Relaxed structures from a DFT study of RuH(PF2)2(PF3) adsorbed on Ru(0001)

They can include metastable forms and reference structures, such as a clean host or a free molecule. Learned potentials proposed many of the starting structures, and made any amorphous part.

A slab (F7HP3Ru101), relaxed in rev-vdW-DF2 with the first 50 atoms held:
112
Lattice="13.5531 0 0 -6.7765 11.7373 0 0 0 25" pbc="T T F"
Ru 0 1.565 6
Ru 2.711 1.565 6
Ru 5.421 1.565 6
Ru 8.132 1.565 6
Ru 10.842 1.565 6
Ru -1.355 3.912 6
Ru 1.355 3.912 6
Ru 4.066 3.912 6
Ru 6.777 3.912 6
Ru 9.487 3.912 6
Ru -2.711 6.26 6
Ru 0 6.26 6
Ru 2.711 6.26 6
Ru 5.421 6.26 6
Ru 8.132 6.26 6
Ru -4.066 8.607 6
Ru -1.355 8.607 6
Ru 1.355 8.607 6
Ru 4.066 8.607 6
Ru 6.776 8.607 6
Ru -5.421 10.955 6
Ru -2.711 10.955 6
Ru 0 10.955 6
Ru 2.711 10.955 6
Ru 5.421 10.955 6
Ru 1.355 0.782 8.138
Ru 4.066 0.782 8.138
Ru 6.777 0.782 8.138
Ru 9.487 0.782 8.138
Ru 12.198 0.782 8.138
Ru 0 3.13 8.138
Ru 2.711 3.13 8.138
Ru 5.421 3.13 8.138
Ru 8.132 3.13 8.138
Ru 10.843 3.13 8.138
Ru -1.355 5.477 8.138
Ru 1.355 5.477 8.138
Ru 4.066 5.477 8.138
Ru 6.777 5.477 8.138
Ru 9.487 5.477 8.138
Ru -2.711 7.825 8.138
Ru 0 7.825 8.138
Ru 2.711 7.825 8.138
Ru 5.421 7.825 8.138
Ru 8.132 7.825 8.138
Ru -4.066 10.172 8.138
Ru -1.355 10.172 8.138
Ru 1.355 10.172 8.138
Ru 4.066 10.172 8.138
Ru 6.777 10.172 8.138
Ru 0.006 1.561 10.244
Ru 1.366 3.921 10.247
Ru 2.714 1.568 10.276
Ru 5.417 1.569 10.277
Ru 8.128 1.567 10.278
Ru 10.832 1.573 10.275
Ru -1.36 3.913 10.274
Ru 4.077 3.921 10.256
Ru 6.779 3.91 10.284
Ru 9.481 3.92 10.285
Ru -2.714 6.262 10.28
Ru -0.002 6.268 10.278
Ru 2.715 6.263 10.275
Ru 5.419 6.263 10.284
Ru 8.136 6.259 10.283
Ru -4.069 8.61 10.279
Ru -1.353 8.609 10.276
Ru 1.351 8.609 10.276
Ru 4.066 8.607 10.278
Ru 6.776 8.597 10.255
Ru 5.418 10.938 10.251
Ru -5.422 10.953 10.281
Ru -2.71 10.955 10.284
Ru -0.002 10.952 10.275
Ru 2.705 10.953 10.275
Ru 4.081 0.77 12.343
Ru 6.771 0.778 12.34
Ru 9.452 0.777 12.337
Ru 12.117 0.758 12.348
Ru 5.43 3.13 12.34
Ru 8.118 3.131 12.346
Ru 0.008 3.21 12.32
Ru -1.361 5.488 12.341
Ru 1.351 5.495 12.334
Ru 4.07 5.494 12.339
Ru 6.779 5.479 12.341
Ru 9.484 5.486 12.347
Ru -2.709 7.829 12.343
Ru 0 7.824 12.343
Ru 2.709 7.827 12.344
Ru 5.412 7.817 12.34
Ru 8.136 7.821 12.34
Ru -4.046 10.166 12.344
Ru -1.356 10.174 12.341
Ru 1.355 10.174 12.341
Ru 4.044 10.16 12.335
Ru 1.38 0.777 12.368
Ru 2.711 3.13 12.396
Ru 10.863 3.128 12.385
Ru 6.779 10.181 12.391
H 11.487 1.782 13.763
Ru -0.226 1.753 14.445
P 1.865 2.669 14.502
P 6.779 11.226 14.464
F 2.91 1.812 15.382
F 1.934 3.977 15.447
F 5.672 10.542 15.425
F -5.516 10.751 15.355
P -0.476 1.884 16.641
F 11.784 1.265 17.296
F -0.559 3.316 17.295
F 0.592 1.252 17.605

A slab (F7HP3Ru101), relaxed in rev-vdW-DF2 with the first 50 atoms held:
112
Lattice="13.5531 0 0 -6.7765 11.7373 0 0 0 25" pbc="T T F"
Ru 0 1.565 6
Ru 2.711 1.565 6
Ru 5.421 1.565 6
Ru 8.132 1.565 6
Ru 10.842 1.565 6
Ru -1.355 3.912 6
Ru 1.355 3.912 6
Ru 4.066 3.912 6
Ru 6.777 3.912 6
Ru 9.487 3.912 6
Ru -2.711 6.26 6
Ru 0 6.26 6
Ru 2.711 6.26 6
Ru 5.421 6.26 6
Ru 8.132 6.26 6
Ru -4.066 8.607 6
Ru -1.355 8.607 6
Ru 1.355 8.607 6
Ru 4.066 8.607 6
Ru 6.776 8.607 6
Ru -5.421 10.955 6
Ru -2.711 10.955 6
Ru 0 10.955 6
Ru 2.711 10.955 6
Ru 5.421 10.955 6
Ru 1.355 0.782 8.138
Ru 4.066 0.782 8.138
Ru 6.777 0.782 8.138
Ru 9.487 0.782 8.138
Ru 12.198 0.782 8.138
Ru 0 3.13 8.138
Ru 2.711 3.13 8.138
Ru 5.421 3.13 8.138
Ru 8.132 3.13 8.138
Ru 10.843 3.13 8.138
Ru -1.355 5.477 8.138
Ru 1.355 5.477 8.138
Ru 4.066 5.477 8.138
Ru 6.777 5.477 8.138
Ru 9.487 5.477 8.138
Ru -2.711 7.825 8.138
Ru 0 7.825 8.138
Ru 2.711 7.825 8.138
Ru 5.421 7.825 8.138
Ru 8.132 7.825 8.138
Ru -4.066 10.172 8.138
Ru -1.355 10.172 8.138
Ru 1.355 10.172 8.138
Ru 4.066 10.172 8.138
Ru 6.777 10.172 8.138
Ru 0.006 10.951 10.237
Ru 0.003 1.561 10.285
Ru 2.7 1.571 10.28
Ru 5.409 1.571 10.275
Ru 8.149 1.576 10.251
Ru 10.852 1.571 10.257
Ru -1.358 3.914 10.284
Ru 1.36 3.912 10.285
Ru 4.061 3.914 10.28
Ru 6.773 3.921 10.278
Ru 9.491 3.915 10.276
Ru -0.001 6.248 10.257
Ru -2.711 6.255 10.276
Ru 2.705 6.263 10.279
Ru 5.422 6.264 10.276
Ru 8.127 6.262 10.276
Ru -4.075 8.606 10.278
Ru -1.357 8.587 10.251
Ru 1.354 8.606 10.281
Ru 4.065 8.608 10.282
Ru 6.774 8.604 10.276
Ru -5.425 10.958 10.28
Ru -2.722 10.963 10.275
Ru 2.712 10.957 10.281
Ru 5.416 10.958 10.279
Ru 1.347 0.782 12.348
Ru 12.206 0.781 12.341
Ru 6.782 0.876 12.306
Ru 0.001 3.129 12.34
Ru 2.707 3.138 12.347
Ru 10.846 3.144 12.341
Ru 5.414 3.158 12.34
Ru 8.131 3.151 12.334
Ru -1.366 5.467 12.341
Ru 1.361 5.471 12.341
Ru 4.066 5.486 12.343
Ru 6.774 5.477 12.342
Ru 9.484 5.479 12.343
Ru -2.729 7.815 12.333
Ru 2.728 7.819 12.345
Ru 5.416 7.828 12.342
Ru 8.131 7.827 12.342
Ru -1.433 10.121 12.305
Ru -4.093 10.165 12.34
Ru 4.08 10.16 12.345
Ru 6.769 10.167 12.343
Ru 4.113 0.755 12.41
Ru 9.481 0.779 12.399
Ru -0.001 7.832 12.399
Ru 1.356 10.172 12.381
H 4.831 0.37 14.074
Ru -0.386 11.176 14.401
P 8.5 0.337 14.461
P -0.106 8.9 14.462
F 8.534 1.659 15.395
F -1.233 8.209 15.396
F 1.126 8.455 15.402
F 2.724 11.231 15.403
P -0.712 11.36 16.588
F 5.957 1.066 17.209
F -2.03 10.751 17.198
F 0.316 10.747 17.606

A slab (F7HP3Ru101), relaxed in rev-vdW-DF2 with the first 50 atoms held:
112
Lattice="13.5531 0 0 -6.7765 11.7373 0 0 0 25" pbc="T T F"
Ru 0 1.565 6
Ru 2.711 1.565 6
Ru 5.421 1.565 6
Ru 8.132 1.565 6
Ru 10.842 1.565 6
Ru -1.355 3.912 6
Ru 1.355 3.912 6
Ru 4.066 3.912 6
Ru 6.777 3.912 6
Ru 9.487 3.912 6
Ru -2.711 6.26 6
Ru 0 6.26 6
Ru 2.711 6.26 6
Ru 5.421 6.26 6
Ru 8.132 6.26 6
Ru -4.066 8.607 6
Ru -1.355 8.607 6
Ru 1.355 8.607 6
Ru 4.066 8.607 6
Ru 6.776 8.607 6
Ru -5.421 10.955 6
Ru -2.711 10.955 6
Ru 0 10.955 6
Ru 2.711 10.955 6
Ru 5.421 10.955 6
Ru 1.355 0.782 8.138
Ru 4.066 0.782 8.138
Ru 6.777 0.782 8.138
Ru 9.487 0.782 8.138
Ru 12.198 0.782 8.138
Ru 0 3.13 8.138
Ru 2.711 3.13 8.138
Ru 5.421 3.13 8.138
Ru 8.132 3.13 8.138
Ru 10.843 3.13 8.138
Ru -1.355 5.477 8.138
Ru 1.355 5.477 8.138
Ru 4.066 5.477 8.138
Ru 6.777 5.477 8.138
Ru 9.487 5.477 8.138
Ru -2.711 7.825 8.138
Ru 0 7.825 8.138
Ru 2.711 7.825 8.138
Ru 5.421 7.825 8.138
Ru 8.132 7.825 8.138
Ru -4.066 10.172 8.138
Ru -1.355 10.172 8.138
Ru 1.355 10.172 8.138
Ru 4.066 10.172 8.138
Ru 6.777 10.172 8.138
Ru 0.001 1.567 10.278
Ru 2.71 1.566 10.277
Ru 5.418 1.569 10.282
Ru 8.132 1.568 10.274
Ru 10.841 1.562 10.27
Ru -1.356 3.916 10.28
Ru 1.356 3.913 10.277
Ru 4.066 3.914 10.278
Ru 6.776 3.917 10.284
Ru 9.486 3.912 10.271
Ru -2.712 6.263 10.276
Ru -0.004 6.258 10.281
Ru 2.711 6.259 10.281
Ru 5.424 6.259 10.284
Ru 8.133 6.261 10.275
Ru -4.065 8.604 10.276
Ru -1.361 8.606 10.269
Ru 1.36 8.595 10.256
Ru 4.067 8.607 10.275
Ru 6.776 8.608 10.271
Ru -5.418 10.953 10.28
Ru -2.715 10.954 10.281
Ru -0.01 10.964 10.254
Ru 2.704 10.952 10.257
Ru 5.419 10.956 10.267
Ru 1.357 0.784 12.338
Ru 4.064 0.781 12.34
Ru 6.745 0.793 12.341
Ru 12.233 0.803 12.334
Ru 0.003 3.13 12.338
Ru 2.712 3.13 12.341
Ru 5.42 3.13 12.341
Ru 8.113 3.16 12.342
Ru 10.865 3.158 12.336
Ru -1.362 5.479 12.343
Ru 1.354 5.478 12.34
Ru 4.064 5.48 12.341
Ru 6.785 5.48 12.343
Ru 9.488 5.477 12.342
Ru -2.708 7.826 12.341
Ru -0.002 7.806 12.334
Ru 2.703 7.799 12.346
Ru 5.442 7.794 12.343
Ru 8.134 7.825 12.341
Ru 1.278 10.135 12.319
Ru -4.067 10.167 12.344
Ru -1.375 10.18 12.335
Ru 6.815 10.176 12.336
Ru 9.493 0.85 12.431
Ru 4.136 10.139 12.429
H 0.768 9.976 14.006
Ru 2.383 10.725 14.606
P 9.517 1.145 14.681
P 4.457 10.019 14.674
F 10.796 1.752 15.423
F 8.465 2.102 15.415
F 4.803 8.635 15.401
F 5.615 10.849 15.401
P 1.758 10.355 16.673
F 1.544 8.868 17.157
F 0.385 10.947 17.179
F 2.661 10.847 17.868

A slab (F7HP3Ru101), relaxed in rev-vdW-DF2 with the first 50 atoms held:
112
Lattice="13.5531 0 0 -6.7765 11.7373 0 0 0 25" pbc="T T F"
Ru 0 1.565 6
Ru 2.711 1.565 6
Ru 5.421 1.565 6
Ru 8.132 1.565 6
Ru 10.842 1.565 6
Ru -1.355 3.912 6
Ru 1.355 3.912 6
Ru 4.066 3.912 6
Ru 6.777 3.912 6
Ru 9.487 3.912 6
Ru -2.711 6.26 6
Ru 0 6.26 6
Ru 2.711 6.26 6
Ru 5.421 6.26 6
Ru 8.132 6.26 6
Ru -4.066 8.607 6
Ru -1.355 8.607 6
Ru 1.355 8.607 6
Ru 4.066 8.607 6
Ru 6.776 8.607 6
Ru -5.421 10.955 6
Ru -2.711 10.955 6
Ru 0 10.955 6
Ru 2.711 10.955 6
Ru 5.421 10.955 6
Ru 1.355 0.782 8.138
Ru 4.066 0.782 8.138
Ru 6.777 0.782 8.138
Ru 9.487 0.782 8.138
Ru 12.198 0.782 8.138
Ru 0 3.13 8.138
Ru 2.711 3.13 8.138
Ru 5.421 3.13 8.138
Ru 8.132 3.13 8.138
Ru 10.843 3.13 8.138
Ru -1.355 5.477 8.138
Ru 1.355 5.477 8.138
Ru 4.066 5.477 8.138
Ru 6.777 5.477 8.138
Ru 9.487 5.477 8.138
Ru -2.711 7.825 8.138
Ru 0 7.825 8.138
Ru 2.711 7.825 8.138
Ru 5.421 7.825 8.138
Ru 8.132 7.825 8.138
Ru -4.066 10.172 8.138
Ru -1.355 10.172 8.138
Ru 1.355 10.172 8.138
Ru 4.066 10.172 8.138
Ru 6.777 10.172 8.138
Ru 5.423 10.938 10.248
Ru -0.004 1.559 10.254
Ru 2.71 1.566 10.279
Ru 5.423 1.563 10.277
Ru 8.129 1.567 10.277
Ru 10.83 1.574 10.257
Ru -1.358 3.92 10.28
Ru 1.36 3.914 10.265
Ru 4.072 3.919 10.28
Ru 6.777 3.91 10.278
Ru 9.482 3.917 10.28
Ru -2.71 6.26 10.284
Ru -0.002 6.26 10.273
Ru 2.707 6.262 10.28
Ru 5.418 6.258 10.281
Ru 8.134 6.26 10.281
Ru -4.068 8.608 10.283
Ru -1.353 8.606 10.275
Ru 1.351 8.609 10.276
Ru 4.065 8.602 10.279
Ru 6.781 8.601 10.257
Ru -5.416 10.952 10.26
Ru -2.715 10.953 10.275
Ru 0.003 10.951 10.276
Ru 2.701 10.951 10.282
Ru 4.11 0.774 12.335
Ru 6.777 0.779 12.341
Ru 9.479 0.795 12.334
Ru 12.135 0.778 12.28
Ru 5.436 3.131 12.339
Ru 8.134 3.128 12.344
Ru 2.751 3.166 12.344
Ru -1.365 5.496 12.341
Ru 1.364 5.488 12.331
Ru 4.071 5.491 12.339
Ru 6.779 5.477 12.34
Ru 9.483 5.483 12.344
Ru -2.708 7.831 12.344
Ru -0.001 7.822 12.344
Ru 2.704 7.817 12.341
Ru 5.421 7.81 12.334
Ru 8.136 7.822 12.342
Ru -4.047 10.149 12.346
Ru -1.359 10.172 12.34
Ru 1.345 10.17 12.341
Ru 4.041 10.167 12.346
Ru 1.429 0.787 12.424
Ru 10.836 3.114 12.354
Ru -0.031 3.174 12.382
Ru 6.759 10.171 12.401
H -0.285 3.315 14.151
Ru -0.406 1.513 14.542
P 6.153 10.969 14.489
P 1.762 1.317 14.614
F 4.655 10.425 14.912
F 2.63 2.623 15.024
F 2.52 0.328 15.602
F 6.895 10.201 15.69
P -0.961 1.812 16.648
F 11.06 1.803 17.029
F -0.556 3.152 17.377
F -0.454 0.806 17.749
